Relaxed structures: Pm-3m Ti3InN(111) on Fm-3m Cu(111)

3 cells of Ti3InN(111) on 16 of Cu(111), with [11-2] along [10-1]; the film is strained by −1.4% and −1.4% in the plane and +1.7% along its normal. The learned potential PET-MAD placed the film on the substrate, for up to three pairs of terminations. DFT then relaxed up to 6 Å on each side of the interface, with the rest of the substrate held and the rest of the film rigid, and the same atoms of each slab alone.

The interface (96 Cu, 15 In, 15 N and 45 Ti atoms), relaxed in r2SCAN+rVV10:
171
Lattice="10.0957 0 0 -5.0479 8.7432 0 0 0 38.4" pbc="T T F"
Cu 1.262 0.724 7.65
Cu 3.787 0.724 7.65
Cu 6.31 0.724 7.65
Cu 8.834 0.724 7.65
Cu 0.001 2.909 7.65
Cu 2.524 2.909 7.65
Cu 5.048 2.909 7.65
Cu 7.572 2.909 7.65
Cu -1.261 5.095 7.65
Cu 1.262 5.095 7.65
Cu 3.786 5.095 7.65
Cu 6.31 5.095 7.65
Cu -2.523 7.281 7.65
Cu 0.001 7.281 7.65
Cu 2.525 7.281 7.65
Cu 5.048 7.281 7.65
Cu 0 1.452 9.678
Cu 2.524 1.452 9.678
Cu 5.048 1.452 9.678
Cu 7.572 1.452 9.678
Cu -1.262 3.638 9.678
Cu 1.262 3.638 9.678
Cu 3.786 3.638 9.678
Cu 6.31 3.638 9.678
Cu -2.524 5.824 9.678
Cu 0 5.824 9.678
Cu 2.524 5.824 9.678
Cu 5.048 5.824 9.678
Cu -3.786 8.009 9.678
Cu -1.262 8.009 9.678
Cu 1.262 8.009 9.678
Cu 3.786 8.009 9.678
Cu 0.005 0.002 11.71
Cu 2.529 0.002 11.71
Cu 5.053 0.002 11.71
Cu 7.577 0.002 11.71
Cu -1.257 2.188 11.71
Cu 1.267 2.188 11.71
Cu 3.791 2.188 11.71
Cu 6.315 2.188 11.71
Cu -2.519 4.374 11.71
Cu 0.005 4.374 11.71
Cu 2.529 4.374 11.71
Cu 5.053 4.374 11.71
Cu -3.781 6.559 11.71
Cu -1.257 6.559 11.71
Cu 1.267 6.559 11.71
Cu 3.791 6.559 11.71
Cu 8.846 0.729 13.749
Cu 0.02 2.906 13.749
Cu 5.067 2.912 13.749
Cu 1.272 5.102 13.749
Cu 0.015 7.287 13.745
Cu 1.278 0.721 13.764
Cu 3.794 0.727 13.76
Cu 6.323 0.724 13.767
Cu 2.542 2.915 13.751
Cu 7.585 2.917 13.756
Cu -1.25 5.094 13.762
Cu 3.8 5.098 13.765
Cu 6.319 5.105 13.763
Cu -2.508 7.281 13.763
Cu 2.546 7.282 13.758
Cu 5.066 7.285 13.766
Cu 0.009 1.433 15.819
Cu 5.048 1.448 15.81
Cu 2.537 1.486 15.812
Cu 7.593 1.476 15.808
Cu -1.212 3.62 15.806
Cu 1.283 3.641 15.786
Cu 3.832 3.63 15.814
Cu 6.328 3.644 15.812
Cu -2.515 5.802 15.83
Cu 0.008 5.848 15.811
Cu 2.521 5.811 15.815
Cu 5.052 5.848 15.832
Cu -3.736 8.002 15.829
Cu -1.234 8.01 15.812
Cu 1.3 7.992 15.804
Cu 3.81 8.017 15.809
Cu 2.584 4.281 17.847
Cu 2.615 0.115 17.866
Cu 7.621 0.085 17.851
Cu 1.19 2.209 17.866
Cu 6.238 2.179 17.86
Cu -2.416 4.239 17.872
Cu 0.079 4.439 17.851
Cu 5.129 4.464 17.867
Cu -3.762 6.538 17.946
Cu -1.357 6.57 17.871
Cu 3.657 6.566 17.887
Cu -4.968 8.626 17.862
Cu 0.094 8.668 17.851
Cu -1.237 2.16 17.958
Cu 3.809 2.179 17.962
Cu 1.269 6.547 17.956
Ti -2.944 5.115 20.133
Ti 4.725 6.528 20.135
Ti -2.926 7.937 20.128
In -0.39 0.735 20.195
Ti 4.651 0.707 20.165
Ti 2.155 2.155 20.177
Ti 7.209 2.164 20.164
Ti -0.393 3.61 20.167
In 4.648 3.585 20.195
Ti 2.142 5.1 20.164
In -0.349 6.53 20.195
Ti 2.156 7.976 20.162
N 6.351 0.705 21.345
N 1.303 3.629 21.349
N -3.743 6.538 21.392
In 2.981 0.698 22.565
Ti 8.014 0.72 22.619
Ti 5.509 2.141 22.62
Ti 0.462 2.191 22.617
In -2.069 3.634 22.562
Ti 2.966 3.615 22.622
Ti 0.479 5.071 22.62
Ti 5.507 5.077 22.617
Ti -2.059 6.535 22.618
In 3 6.538 22.564
Ti -4.589 8 22.615
Ti 0.482 8.005 22.614
N -0.383 0.716 23.809
N 4.665 3.618 23.81
N -0.374 6.54 23.81
Ti 1.306 0.707 25.039
In 6.35 0.707 25.042
Ti -1.22 2.166 25.046
Ti 3.826 2.165 25.041
In 1.302 3.622 25.042
Ti 6.353 3.622 25.039
Ti -1.222 5.079 25.041
Ti 3.828 5.08 25.046
In -3.745 6.536 25.042
Ti 1.306 6.536 25.039
Ti -1.22 7.994 25.046
Ti 3.826 7.993 25.041
N 2.985 0.711 26.27
N -2.063 3.626 26.27
N 2.985 6.54 26.27
In -0.38 0.713 27.445
In 4.668 3.627 27.445
In -0.38 6.541 27.445
Ti 4.672 0.709 27.474
Ti 2.141 2.171 27.477
Ti 7.191 2.166 27.48
Ti -0.376 3.623 27.474
Ti -2.907 5.086 27.477
Ti 2.143 5.08 27.48
Ti 4.672 6.537 27.474
Ti -2.905 7.995 27.48
Ti 2.141 8 27.477
N 6.351 0.712 28.717
N 1.303 3.626 28.717
N -3.745 6.541 28.717
In 2.982 0.713 29.876
In -2.066 3.628 29.876
In 2.982 6.542 29.876
Ti 8.002 0.707 30.019
Ti 5.516 2.146 30.013
Ti 0.467 2.189 30.011
Ti 2.954 3.622 30.019
Ti 0.468 5.061 30.013
Ti 5.514 5.104 30.011
Ti -2.094 6.536 30.019
Ti -4.58 7.975 30.013
Ti 0.467 8.018 30.011
N -0.383 0.711 30.836
N 4.665 3.625 30.836
N -0.383 6.539 30.836

The strained slab of Pm-3m Ti3InN(111) alone (15 In, 15 N and 45 Ti atoms), relaxed in r2SCAN+rVV10:
75
Lattice="10.0957 0 0 -5.0479 8.7432 0 0 0 25.6" pbc="T T F"
In -0.374 0.726 7.301
In 4.674 3.641 7.301
In -0.374 6.555 7.301
Ti 4.697 0.73 7.763
Ti 2.141 2.207 7.764
Ti 7.185 2.16 7.773
Ti -0.351 3.644 7.763
Ti -2.907 5.121 7.764
Ti 2.138 5.074 7.773
Ti 4.697 6.559 7.764
Ti -2.91 7.988 7.773
Ti 2.141 8.036 7.764
N 6.35 0.718 8.921
N 1.302 3.633 8.921
N -3.746 6.547 8.921
In 2.984 0.717 10.104
Ti 8.048 0.716 10.097
Ti 0.449 2.156 10.087
Ti 5.496 2.189 10.094
In -2.064 3.631 10.104
Ti 3 3.63 10.097
Ti 0.448 5.103 10.094
Ti 5.496 5.07 10.087
Ti -2.048 6.544 10.097
In 2.984 6.546 10.104
Ti -4.599 8.017 10.094
Ti 0.449 7.984 10.087
N -0.382 0.718 11.325
N 4.666 3.633 11.325
N -0.382 6.547 11.325
Ti 1.302 0.714 12.538
In 6.346 0.714 12.54
Ti -1.224 2.172 12.545
Ti 3.822 2.171 12.54
In 1.299 3.628 12.54
Ti 6.349 3.628 12.538
Ti -1.225 5.086 12.54
Ti 3.824 5.086 12.545
In -3.749 6.542 12.54
Ti 1.302 6.542 12.538
Ti -1.224 8.001 12.545
Ti 3.822 8 12.54
N 2.981 0.718 13.769
N -2.067 3.632 13.769
N 2.981 6.547 13.769
In -0.384 0.719 14.944
In 4.664 3.633 14.944
In -0.384 6.548 14.944
Ti 4.668 0.715 14.973
Ti 2.137 2.178 14.976
Ti 7.187 2.172 14.978
Ti -0.38 3.629 14.973
Ti -2.91 5.092 14.976
Ti 2.139 5.087 14.978
Ti 4.668 6.544 14.973
Ti -2.909 8.001 14.978
Ti 2.137 8.007 14.976
N 6.347 0.719 16.216
N 1.299 3.633 16.216
N -3.749 6.547 16.216
In 2.978 0.72 17.374
In -2.07 3.634 17.374
In 2.978 6.548 17.374
Ti 7.998 0.714 17.518
Ti 0.463 2.196 17.509
Ti 5.512 2.153 17.512
Ti 2.95 3.628 17.518
Ti 0.464 5.067 17.512
Ti 5.511 5.11 17.509
Ti -2.098 6.543 17.518
Ti -4.584 7.981 17.512
Ti 0.463 8.024 17.509
N -0.387 0.717 18.334
N 4.661 3.631 18.334
N -0.387 6.546 18.334

The interface (96 Cu, 15 In, 15 N and 45 Ti atoms), relaxed in r2SCAN+rVV10:
171
Lattice="10.0957 0 0 -5.0479 8.7432 0 0 0 35.84" pbc="T T F"
Cu 1.262 0.724 6.538
Cu 3.787 0.724 6.538
Cu 6.31 0.724 6.538
Cu 8.834 0.724 6.538
Cu 0.001 2.909 6.538
Cu 2.524 2.909 6.538
Cu 5.048 2.909 6.538
Cu 7.572 2.909 6.538
Cu -1.261 5.095 6.538
Cu 1.262 5.095 6.538
Cu 3.786 5.095 6.538
Cu 6.31 5.095 6.538
Cu -2.523 7.281 6.538
Cu 0.001 7.281 6.538
Cu 2.525 7.281 6.538
Cu 5.048 7.281 6.538
Cu 0 1.452 8.565
Cu 2.524 1.452 8.565
Cu 5.048 1.452 8.565
Cu 7.572 1.452 8.565
Cu -1.262 3.638 8.565
Cu 1.262 3.638 8.565
Cu 3.786 3.638 8.565
Cu 6.31 3.638 8.565
Cu -2.524 5.824 8.565
Cu 0 5.824 8.565
Cu 2.524 5.824 8.565
Cu 5.048 5.824 8.565
Cu -3.786 8.009 8.565
Cu -1.262 8.009 8.565
Cu 1.262 8.009 8.565
Cu 3.786 8.009 8.565
Cu 0.005 0.002 10.598
Cu 2.529 0.002 10.598
Cu 5.053 0.002 10.598
Cu 7.577 0.002 10.598
Cu -1.257 2.188 10.598
Cu 1.267 2.188 10.598
Cu 3.791 2.188 10.598
Cu 6.315 2.188 10.598
Cu -2.519 4.374 10.598
Cu 0.005 4.374 10.598
Cu 2.529 4.374 10.598
Cu 5.053 4.374 10.598
Cu -3.781 6.559 10.598
Cu -1.257 6.559 10.598
Cu 1.267 6.559 10.598
Cu 3.791 6.559 10.598
Cu 8.848 0.73 12.64
Cu 5.06 2.91 12.644
Cu 7.584 2.915 12.643
Cu -1.256 5.1 12.642
Cu 1.265 5.103 12.631
Cu 3.799 5.093 12.632
Cu 2.539 7.288 12.633
Cu 1.272 0.723 12.655
Cu 3.791 0.732 12.655
Cu 6.316 0.725 12.65
Cu 0.016 2.91 12.651
Cu 2.535 2.911 12.652
Cu 6.321 5.106 12.654
Cu -2.506 7.286 12.653
Cu 0.008 7.29 12.651
Cu 5.065 7.288 12.651
Cu 5.062 1.447 14.715
Cu 7.577 1.447 14.692
Cu 0.026 1.451 14.713
Cu 2.514 1.461 14.725
Cu -1.232 3.632 14.697
Cu 3.821 3.628 14.702
Cu 1.282 3.67 14.696
Cu 6.329 3.655 14.696
Cu -2.509 5.834 14.718
Cu -0.007 5.816 14.695
Cu 2.544 5.823 14.658
Cu 5.043 5.814 14.701
Cu -3.761 7.981 14.724
Cu -1.222 8.034 14.728
Cu 1.3 7.998 14.703
Cu 3.805 8.034 14.695
Cu 8.845 2.11 16.719
Cu 6.272 2.226 16.707
Cu 2.6 4.35 16.712
Cu -2.446 4.397 16.72
Cu 1.228 6.506 16.699
Cu 3.786 6.618 16.701
Cu -2.512 8.741 16.721
Cu 7.605 0 16.814
Cu 3.778 2.131 16.761
Cu 1.207 2.316 16.817
Cu 0.003 4.384 16.817
Cu 5.053 4.36 16.821
Cu 6.255 6.437 16.832
Cu -1.274 6.607 16.756
Cu -4.978 8.741 16.758
Cu 0.163 8.74 16.838
N 7.561 2.928 18.197
N 2.518 5.846 18.204
N 2.509 0.017 18.609
Ti 6.748 1.4 19.144
Ti -0.805 2.994 19.14
Ti 1.593 4.382 19.147
Ti 6.649 4.403 19.147
Ti 4.244 5.791 19.148
Ti 1.689 7.377 19.132
Ti 4.283 0.026 19.186
In 9.243 0.016 19.203
Ti 1.627 1.56 19.183
In 4.196 2.938 19.211
In -0.858 5.848 19.209
Ti -3.427 7.227 19.2
N 5.907 0.019 20.42
N 0.813 2.962 20.42
N 5.86 5.815 20.427
Ti -0.019 1.472 21.637
Ti 5.034 1.473 21.646
Ti 2.507 2.932 21.648
In 7.556 2.928 21.629
Ti -2.539 5.838 21.647
In 2.508 5.844 21.629
Ti -0.014 7.298 21.639
Ti 5.026 7.298 21.645
In 2.508 0.013 21.667
Ti 7.559 0.015 21.669
Ti -0.018 4.39 21.67
Ti 5.031 4.383 21.678
N 9.244 0.014 22.873
N 4.185 2.921 22.876
N -0.862 5.849 22.875
Ti 0.824 0.007 24.097
In 5.869 0.007 24.1
Ti 3.345 1.465 24.099
Ti 8.394 1.465 24.105
In 0.821 2.921 24.1
Ti 5.872 2.921 24.097
Ti -1.703 4.379 24.099
Ti 3.346 4.38 24.105
Ti 0.824 5.836 24.097
In 5.869 5.836 24.1
Ti -1.702 7.294 24.105
Ti 3.345 7.293 24.099
N 2.504 0.01 25.297
N 7.552 2.925 25.297
N 2.504 5.839 25.297
In 9.234 0.013 26.483
In 4.186 2.927 26.483
In -0.861 5.842 26.483
Ti 4.149 0.009 26.555
Ti 1.68 1.438 26.556
Ti 6.726 1.501 26.558
Ti -0.898 2.923 26.555
Ti 1.678 4.415 26.558
Ti 6.728 4.352 26.556
Ti 4.149 5.838 26.555
Ti -3.37 7.329 26.558
Ti 1.68 7.266 26.556
N 5.866 0.013 27.68
N 0.818 2.927 27.68
N 5.866 5.841 27.68
Ti 7.511 0.01 28.895
Ti 5.048 1.438 28.894
Ti 0 1.505 28.898
Ti 2.463 2.925 28.895
Ti 0 4.352 28.894
Ti 5.048 4.42 28.898
Ti -2.585 5.839 28.895
Ti 0 7.334 28.898
Ti 5.048 7.267 28.894
In 2.505 0.015 29.381
In 7.553 2.929 29.381
In 2.505 5.843 29.381

The strained slab of Pm-3m Ti3InN(111) alone (15 In, 15 N and 45 Ti atoms), relaxed in r2SCAN+rVV10:
75
Lattice="10.0957 0 0 -5.0479 8.7432 0 0 0 25.6" pbc="T T F"
N 2.503 0.032 7.32
N 7.551 2.946 7.32
N 2.503 5.86 7.32
Ti 4.23 0.031 8.095
In 9.233 0.032 8.058
Ti 6.686 1.448 8.096
Ti 1.639 1.527 8.095
Ti -0.818 2.946 8.095
In 4.186 2.946 8.058
Ti 1.638 4.362 8.096
Ti 6.687 4.442 8.095
In -0.862 5.861 8.058
Ti 4.23 5.86 8.095
Ti -3.41 7.277 8.096
Ti 1.639 7.356 8.095
N 5.868 0.031 9.36
N 0.82 2.945 9.36
N 5.868 5.86 9.36
In 2.503 0.031 10.58
Ti 7.551 0.034 10.606
Ti -0.02 1.491 10.604
Ti 5.027 1.491 10.604
Ti 2.503 2.948 10.606
In 7.551 2.946 10.58
Ti -0.02 4.405 10.604
Ti 5.028 4.405 10.604
Ti -2.545 5.863 10.606
In 2.503 5.86 10.58
Ti -0.02 7.319 10.604
Ti 5.027 7.32 10.604
N 9.232 0.032 11.825
N 4.184 2.946 11.825
N -0.864 5.86 11.825
Ti 0.819 0.025 13.053
In 5.864 0.025 13.056
Ti 3.34 1.482 13.055
Ti 8.389 1.483 13.06
In 0.816 2.939 13.056
Ti 5.867 2.939 13.053
Ti -1.708 4.397 13.055
Ti 3.341 4.397 13.06
Ti 0.819 5.854 13.053
In 5.864 5.854 13.056
Ti -1.707 7.312 13.06
Ti 3.34 7.311 13.055
N 2.499 0.028 14.253
N 7.547 2.942 14.253
N 2.499 5.857 14.253
In 9.229 0.031 15.439
In 4.182 2.945 15.439
In -0.866 5.86 15.439
Ti 4.145 0.027 15.511
Ti 1.675 1.455 15.511
Ti 6.721 1.518 15.513
Ti -0.903 2.941 15.511
Ti 1.673 4.433 15.513
Ti 6.723 4.37 15.511
Ti 4.145 5.856 15.511
Ti -3.374 7.347 15.513
Ti 1.675 7.284 15.511
N 5.861 0.03 16.636
N 0.814 2.945 16.636
N 5.862 5.859 16.636
Ti 5.043 1.456 17.85
Ti -0.005 4.37 17.85
Ti 5.043 7.284 17.85
Ti 7.506 0.028 17.851
Ti -0.005 1.523 17.854
Ti 2.458 2.942 17.851
Ti 5.043 4.437 17.854
Ti -2.59 5.857 17.851
Ti -0.005 7.352 17.854
In 2.5 0.032 18.337
In 7.548 2.947 18.337
In 2.5 5.861 18.337
